Relaxed structures from a DFT study of the Si vacancy at the Si core of the Lomer edge dislocation in SiC (F-43m)

They can include metastable forms and reference structures, such as a clean host or a free molecule. Learned potentials proposed many of the starting structures, and made any amorphous part.

The defect in the dipole's cell (C280Si279, charge +1, net moment 1 μB), relaxed in r2SCAN:
559
Lattice="15.3561 -15.482 -1.5404 15.3562 15.482 1.5401 0 0 12.3218" pbc="T T T"
Si 15.312 -13.822 0
C 13.915 -12.653 0
C 16.969 -12.727 0
Si 15.748 -9.402 -0.001
Si 18.832 -9.449 -0.003
Si 12.736 -9.322 0
Si 9.727 -9.21 0
C 20.432 -8.356 -0.001
C 14.276 -8.267 -0.001
C 17.316 -8.311 -0.002
C 8.186 -8.194 0
C 11.268 -8.207 0
Si 6.647 -5.155 -0.004
Si 9.717 -5.159 -0.005
Si 12.734 -5.075 0
Si 15.736 -4.996 0.002
Si 18.822 -4.952 0
Si 21.966 -4.88 0
Si 25.12 -4.879 0
C 8.184 -4.155 -0.013
C 5.176 -4.058 0.003
C 11.189 -4.055 0
C 14.164 -3.912 0.003
C 17.214 -3.863 0
C 20.338 -3.792 0
C 26.747 -3.791 0
C 23.542 -3.693 0
Si 7.038 -1.018 0.034
Si 9.328 -1.014 0.024
Si 4.174 -0.681 0.001
Si 12.195 -0.668 0.008
Si 1.123 -0.585 0.001
Si 15.25 -0.582 0.002
Si 18.355 -0.516 0.001
Si 28.731 -0.517 0
Si 21.551 -0.366 0
Si 25.535 -0.366 0
C 15.065 -14.907 1.54
Si 14.072 -11.566 1.541
Si 17.122 -11.634 1.54
C 18.76 -10.563 1.54
C 15.664 -10.491 1.54
C 12.675 -10.374 1.541
Si 8.185 -7.183 1.539
Si 11.269 -7.186 1.539
Si 14.287 -7.199 1.54
Si 17.328 -7.2 1.541
Si 20.435 -7.206 1.54
Si 23.543 -7.205 1.54
C 6.643 -6.169 1.537
C 9.729 -6.17 1.537
C 12.775 -6.117 1.54
C 15.789 -6.087 1.541
C 18.867 -6.078 1.54
C 21.987 -6.037 1.54
Si 8.185 -3.168 1.541
Si 5.249 -3.015 1.543
Si 11.124 -3.013 1.545
Si 14.043 -2.822 1.542
Si 17.098 -2.76 1.541
Si 20.257 -2.668 1.54
Si 26.83 -2.667 1.54
Si 23.543 -2.538 1.54
C 9.605 -2.045 1.54
C 3.93 -1.759 1.541
C 12.444 -1.757 1.54
C 15.463 -1.671 1.54
C 18.558 -1.613 1.54
C 28.527 -1.612 1.54
C 21.771 -1.481 1.54
C 25.314 -1.481 1.54
Si 6.233 1.445 1.55
Si 10.14 1.447 1.547
Si 3.046 1.595 1.541
Si 13.327 1.602 1.543
Si 16.418 1.663 1.541
Si 19.438 1.758 1.541
Si 27.647 1.757 1.54
Si 22.254 2.084 1.54
Si 24.832 2.084 1.54
C 8.19 2.414 1.543
C 4.78 2.657 1.543
C 11.595 2.66 1.542
C 14.761 2.758 1.54
C 17.814 2.83 1.54
C 20.7 3.048 1.54
C 26.386 3.047 1.54
C 23.543 3.321 1.54
Si 6.623 5.948 1.541
Si 9.753 5.952 1.542
Si 12.903 6.043 1.541
Si 15.983 6.086 1.54
Si 18.993 6.163 1.54
Si 22.001 6.273 1.54
C 8.187 7.112 1.54
C 11.299 7.131 1.541
C 14.417 7.178 1.54
C 17.454 7.218 1.54
C 20.461 7.276 1.54
Si 18.991 10.409 1.54
Si 12.909 10.534 1.54
Si 15.996 10.492 1.541
C 14.515 11.621 1.54
C 17.564 11.574 1.541
C 6.771 -2.045 1.558
Si 15.312 -13.822 3.081
C 13.915 -12.653 3.081
C 16.969 -12.727 3.081
Si 15.748 -9.401 3.082
Si 18.832 -9.449 3.083
Si 12.735 -9.32 3.081
Si 9.727 -9.208 3.081
C 20.432 -8.356 3.081
C 14.275 -8.265 3.081
C 17.316 -8.311 3.083
C 8.187 -8.192 3.081
C 11.266 -8.203 3.081
Si 6.649 -5.159 3.081
Si 9.724 -5.16 3.081
Si 12.735 -5.073 3.081
Si 15.734 -4.993 3.081
Si 18.822 -4.951 3.081
Si 21.966 -4.88 3.081
Si 25.12 -4.879 3.081
C 8.188 -4.173 3.081
C 5.178 -4.059 3.081
C 11.196 -4.058 3.081
C 14.164 -3.907 3.081
C 17.214 -3.862 3.081
C 20.338 -3.792 3.081
C 26.747 -3.791 3.081
C 23.542 -3.693 3.081
Si 7.037 -1.029 3.08
Si 9.337 -1.033 3.081
Si 4.175 -0.677 3.081
Si 12.199 -0.673 3.081
Si 1.122 -0.584 3.081
Si 15.252 -0.582 3.081
Si 18.356 -0.516 3.081
Si 28.73 -0.517 3.081
Si 21.551 -0.366 3.081
Si 25.535 -0.366 3.081
C 5.897 0.383 3.081
C 10.479 0.381 3.081
C 2.798 0.514 3.081
C 13.576 0.517 3.081
C 16.664 0.576 3.081
C 19.761 0.672 3.081
C 27.324 0.672 3.081
C 22.724 1.067 3.081
C 24.361 1.067 3.081
Si 8.189 3.586 3.081
Si 4.907 3.765 3.081
Si 11.468 3.769 3.081
Si 14.608 3.853 3.081
Si 17.658 3.919 3.081
Si 20.609 4.099 3.081
Si 26.477 4.098 3.081
Si 23.543 4.286 3.081
C 6.597 4.784 3.081
C 9.779 4.787 3.081
C 12.971 4.924 3.081
C 16.067 4.993 3.081
C 19.054 5.109 3.081
C 22.013 5.27 3.081
C 25.073 5.269 3.081
Si 11.296 8.281 3.081
Si 14.405 8.29 3.081
Si 17.442 8.286 3.08
Si 20.459 8.298 3.079
C 9.742 9.447 3.081
C 12.863 9.408 3.081
C 15.943 9.399 3.081
C 18.953 9.365 3.08
Si 14.633 12.723 3.081
Si 17.687 12.659 3.081
C 16.266 13.811 3.081
C 15.067 -14.907 4.621
Si 14.074 -11.567 4.621
Si 17.126 -11.639 4.623
C 18.769 -10.574 4.627
C 15.667 -10.494 4.622
C 12.677 -10.375 4.621
Si 8.185 -7.183 4.622
Si 11.269 -7.186 4.623
Si 14.287 -7.199 4.622
Si 17.328 -7.198 4.622
Si 20.436 -7.206 4.621
Si 23.543 -7.206 4.621
C 6.643 -6.169 4.624
C 9.729 -6.17 4.624
C 12.775 -6.117 4.622
C 15.788 -6.086 4.621
C 18.867 -6.078 4.621
C 21.988 -6.036 4.621
Si 8.185 -3.168 4.62
Si 5.249 -3.015 4.619
Si 11.124 -3.013 4.617
Si 14.043 -2.822 4.619
Si 17.098 -2.76 4.62
Si 20.257 -2.667 4.621
Si 26.83 -2.667 4.621
Si 23.543 -2.538 4.621
C 6.771 -2.045 4.603
C 9.605 -2.045 4.621
C 3.93 -1.759 4.62
C 12.444 -1.757 4.621
C 15.463 -1.671 4.621
C 18.558 -1.612 4.621
C 28.527 -1.612 4.621
C 21.771 -1.481 4.621
C 25.314 -1.481 4.621
Si 6.233 1.445 4.611
Si 10.14 1.447 4.614
Si 3.046 1.595 4.621
Si 13.327 1.603 4.619
Si 16.418 1.663 4.62
Si 19.438 1.758 4.621
Si 27.647 1.757 4.621
Si 22.254 2.084 4.621
Si 24.832 2.084 4.621
C 8.19 2.414 4.618
C 4.78 2.657 4.619
C 11.595 2.66 4.62
C 14.762 2.758 4.621
C 17.815 2.83 4.621
C 20.7 3.048 4.621
C 26.386 3.047 4.621
C 23.543 3.321 4.621
Si 6.623 5.948 4.62
Si 9.753 5.952 4.62
Si 12.903 6.043 4.621
Si 15.983 6.086 4.621
Si 18.994 6.164 4.621
Si 22.002 6.274 4.621
C 8.187 7.112 4.621
C 11.299 7.131 4.621
C 14.417 7.178 4.621
C 17.455 7.218 4.621
C 20.463 7.279 4.621
Si 18.994 10.41 4.621
Si 12.909 10.534 4.621
Si 15.997 10.493 4.621
C 14.515 11.621 4.621
C 17.566 11.575 4.621
Si 7.038 -1.018 6.127
Si 9.328 -1.014 6.137
C 5.898 0.385 6.143
Si 15.318 -13.824 6.161
C 13.92 -12.655 6.161
C 16.98 -12.735 6.163
Si 18.834 -9.451 6.163
Si 15.75 -9.402 6.162
Si 12.737 -9.322 6.161
Si 9.727 -9.21 6.161
C 20.434 -8.357 6.162
C 14.277 -8.267 6.162
C 17.318 -8.311 6.162
C 8.186 -8.195 6.161
C 11.269 -8.207 6.161
Si 6.647 -5.155 6.166
Si 9.717 -5.159 6.166
Si 12.734 -5.074 6.161
Si 15.735 -4.995 6.16
Si 18.823 -4.951 6.161
Si 21.966 -4.88 6.161
Si 25.12 -4.879 6.161
C 8.184 -4.155 6.174
C 5.176 -4.058 6.158
C 11.189 -4.054 6.161
C 14.164 -3.911 6.158
C 17.214 -3.862 6.161
C 20.338 -3.792 6.161
C 26.747 -3.791 6.161
C 23.543 -3.693 6.161
Si 4.174 -0.682 6.16
Si 12.195 -0.668 6.153
Si 1.123 -0.585 6.161
Si 15.25 -0.582 6.159
Si 18.355 -0.516 6.16
Si 28.731 -0.517 6.161
Si 21.551 -0.366 6.161
Si 25.535 -0.366 6.161
C 10.474 0.389 6.161
C 2.801 0.512 6.161
C 13.572 0.517 6.161
C 16.661 0.577 6.161
C 19.76 0.672 6.161
C 27.325 0.672 6.161
C 22.724 1.067 6.161
C 24.361 1.067 6.161
Si 8.187 3.59 6.153
Si 4.92 3.747 6.164
Si 11.466 3.769 6.158
Si 14.606 3.852 6.161
Si 17.657 3.919 6.161
Si 20.608 4.099 6.161
Si 26.478 4.098 6.161
Si 23.543 4.286 6.161
C 6.599 4.782 6.161
C 9.778 4.787 6.16
C 12.969 4.923 6.161
C 16.065 4.992 6.162
C 19.054 5.109 6.161
C 22.013 5.269 6.161
C 25.073 5.269 6.161
Si 11.295 8.281 6.161
Si 14.405 8.29 6.161
Si 17.442 8.286 6.161
Si 20.459 8.298 6.162
C 9.742 9.447 6.161
C 12.863 9.407 6.161
C 15.942 9.399 6.161
C 18.953 9.365 6.161
Si 14.633 12.723 6.161
Si 17.687 12.659 6.161
C 16.266 13.811 6.161
C 6.75 -2.072 7.586
C 15.079 -14.908 7.701
Si 14.076 -11.568 7.701
Si 17.13 -11.64 7.701
C 18.772 -10.576 7.701
C 15.67 -10.495 7.701
C 12.679 -10.376 7.701
Si 8.184 -7.186 7.702
Si 11.27 -7.19 7.701
Si 14.288 -7.2 7.701
Si 17.329 -7.199 7.701
Si 20.437 -7.206 7.701
Si 23.544 -7.206 7.701
C 6.64 -6.172 7.702
C 9.73 -6.174 7.702
C 12.774 -6.118 7.701
C 15.788 -6.086 7.701
C 18.868 -6.078 7.701
C 21.988 -6.037 7.701
Si 8.166 -3.15 7.733
Si 5.231 -3.011 7.707
Si 11.126 -3.03 7.697
Si 14.052 -2.836 7.695
Si 17.1 -2.763 7.701
Si 20.257 -2.668 7.701
Si 26.83 -2.667 7.701
Si 23.544 -2.538 7.701
C 9.586 -2.021 7.702
C 3.918 -1.762 7.7
C 12.442 -1.77 7.69
C 15.46 -1.672 7.7
C 18.557 -1.612 7.701
C 28.527 -1.612 7.701
C 21.77 -1.481 7.701
C 25.314 -1.481 7.701
Si 6.289 1.385 7.692
Si 10.09 1.479 7.67
Si 3.06 1.584 7.705
Si 13.311 1.606 7.693
Si 16.413 1.664 7.699
Si 19.437 1.758 7.701
Si 27.65 1.756 7.701
Si 22.254 2.084 7.701
Si 24.833 2.084 7.701
C 8.2 2.412 7.69
C 4.807 2.619 7.714
C 11.579 2.657 7.701
C 14.752 2.756 7.702
C 17.811 2.83 7.701
C 20.699 3.047 7.701
C 26.387 3.047 7.701
C 23.543 3.321 7.701
Si 6.625 5.946 7.701
Si 9.752 5.951 7.7
Si 12.901 6.042 7.701
Si 15.982 6.085 7.702
Si 18.993 6.163 7.701
Si 22.001 6.273 7.701
C 8.187 7.111 7.701
C 11.298 7.13 7.702
C 14.416 7.177 7.701
C 17.454 7.218 7.702
C 20.461 7.276 7.701
Si 18.99 10.409 7.702
Si 12.909 10.534 7.701
Si 15.996 10.492 7.701
C 14.514 11.621 7.701
C 17.564 11.575 7.701
Si 15.318 -13.824 9.241
C 13.92 -12.655 9.241
C 16.98 -12.735 9.24
Si 18.834 -9.451 9.239
Si 15.75 -9.402 9.241
Si 12.737 -9.323 9.241
Si 9.727 -9.211 9.241
C 20.434 -8.357 9.241
C 14.277 -8.267 9.241
C 17.318 -8.311 9.24
C 8.186 -8.196 9.241
C 11.269 -8.208 9.241
Si 6.641 -5.16 9.241
Si 9.717 -5.166 9.241
Si 12.734 -5.078 9.241
Si 15.735 -4.996 9.241
Si 18.823 -4.952 9.241
Si 21.966 -4.88 9.241
Si 25.12 -4.879 9.241
C 8.182 -4.169 9.242
C 5.176 -4.053 9.242
C 11.187 -4.056 9.241
C 14.161 -3.91 9.241
C 17.213 -3.863 9.241
C 20.338 -3.792 9.241
C 26.747 -3.791 9.241
C 23.542 -3.693 9.241
Si 9.541 -1.115 9.241
Si 4.227 -0.714 9.242
Si 12.262 -0.738 9.242
Si 1.136 -0.59 9.242
Si 15.257 -0.591 9.241
Si 18.356 -0.518 9.241
Si 28.735 -0.518 9.241
Si 21.551 -0.366 9.241
Si 25.536 -0.366 9.241
C 5.899 0.338 9.242
C 2.837 0.499 9.242
C 10.313 0.455 9.242
C 13.549 0.526 9.242
C 16.655 0.578 9.241
C 19.757 0.673 9.241
C 27.329 0.672 9.241
C 22.724 1.067 9.241
C 24.362 1.067 9.241
Si 8.191 3.585 9.242
Si 4.923 3.742 9.242
Si 11.462 3.767 9.242
Si 14.603 3.852 9.242
Si 17.655 3.918 9.241
Si 20.607 4.099 9.241
Si 26.479 4.097 9.241
Si 23.543 4.285 9.241
C 6.603 4.777 9.242
C 9.776 4.786 9.242
C 12.966 4.921 9.242
C 16.063 4.992 9.241
C 19.052 5.108 9.241
C 22.012 5.268 9.241
C 25.074 5.268 9.241
Si 11.295 8.28 9.242
Si 14.404 8.289 9.241
Si 17.442 8.286 9.242
Si 20.457 8.295 9.241
C 9.742 9.447 9.242
C 12.863 9.407 9.241
C 15.942 9.399 9.241
C 18.953 9.365 9.242
Si 14.632 12.722 9.241
Si 17.682 12.657 9.241
C 16.264 13.81 9.241
C 15.067 -14.907 10.782
Si 14.074 -11.567 10.781
Si 17.127 -11.639 10.779
C 18.769 -10.574 10.775
C 15.668 -10.494 10.78
C 12.678 -10.376 10.781
Si 8.183 -7.186 10.781
Si 11.269 -7.19 10.782
Si 14.287 -7.2 10.781
Si 17.328 -7.199 10.781
Si 20.436 -7.206 10.781
Si 23.543 -7.206 10.782
C 6.64 -6.172 10.78
C 9.73 -6.174 10.781
C 12.774 -6.118 10.781
C 15.788 -6.086 10.782
C 18.867 -6.078 10.781
C 21.988 -6.036 10.781
Si 8.166 -3.149 10.75
Si 5.231 -3.011 10.776
Si 11.126 -3.03 10.786
Si 14.052 -2.836 10.788
Si 17.1 -2.763 10.782
Si 20.257 -2.668 10.782
Si 26.83 -2.667 10.782
Si 23.544 -2.538 10.782
C 9.586 -2.022 10.781
C 3.918 -1.762 10.783
C 12.442 -1.771 10.793
C 15.46 -1.672 10.783
C 18.557 -1.612 10.782
C 28.527 -1.612 10.782
C 21.77 -1.481 10.782
C 25.314 -1.481 10.782
Si 6.289 1.386 10.791
Si 10.09 1.479 10.813
Si 3.061 1.583 10.778
Si 13.311 1.606 10.79
Si 16.412 1.664 10.783
Si 19.436 1.758 10.782
Si 27.65 1.756 10.782
Si 22.254 2.084 10.782
Si 24.833 2.084 10.782
C 8.2 2.412 10.793
C 4.807 2.619 10.769
C 11.579 2.657 10.783
C 14.752 2.756 10.781
C 17.811 2.829 10.781
C 20.699 3.047 10.782
C 26.387 3.046 10.781
C 23.543 3.321 10.782
Si 6.625 5.945 10.782
Si 9.752 5.951 10.783
Si 12.901 6.042 10.782
Si 15.982 6.085 10.782
Si 18.992 6.162 10.782
Si 22 6.272 10.782
C 8.187 7.111 10.782
C 11.298 7.13 10.782
C 14.416 7.177 10.782
C 17.453 7.217 10.782
C 20.46 7.276 10.782
Si 18.991 10.41 10.782
Si 12.908 10.534 10.782
Si 15.995 10.491 10.782
C 14.514 11.621 10.782
C 17.563 11.574 10.782
C 6.75 -2.072 10.897
C 5.898 0.386 12.341
C 10.474 0.389 12.323
C 2.801 0.512 12.323
C 13.572 0.517 12.322
C 16.661 0.577 12.322
C 19.759 0.672 12.322
C 27.325 0.672 12.322
C 22.724 1.067 12.322
C 24.361 1.067 12.322
Si 8.187 3.59 12.33
Si 4.92 3.747 12.32
Si 11.466 3.769 12.325
Si 14.606 3.852 12.322
Si 17.656 3.918 12.322
Si 20.608 4.099 12.322
Si 26.478 4.097 12.322
Si 23.543 4.285 12.322
C 6.599 4.782 12.323
C 9.778 4.787 12.324
C 12.969 4.923 12.322
C 16.065 4.992 12.321
C 19.053 5.108 12.322
C 22.013 5.269 12.322
C 25.073 5.268 12.322
Si 11.295 8.281 12.322
Si 14.404 8.29 12.322
Si 17.442 8.286 12.322
Si 20.457 8.295 12.322
C 9.742 9.447 12.322
C 12.863 9.407 12.322
C 15.942 9.399 12.322
C 18.953 9.365 12.321
Si 14.632 12.722 12.322
Si 17.682 12.657 12.322
C 16.264 13.81 12.323
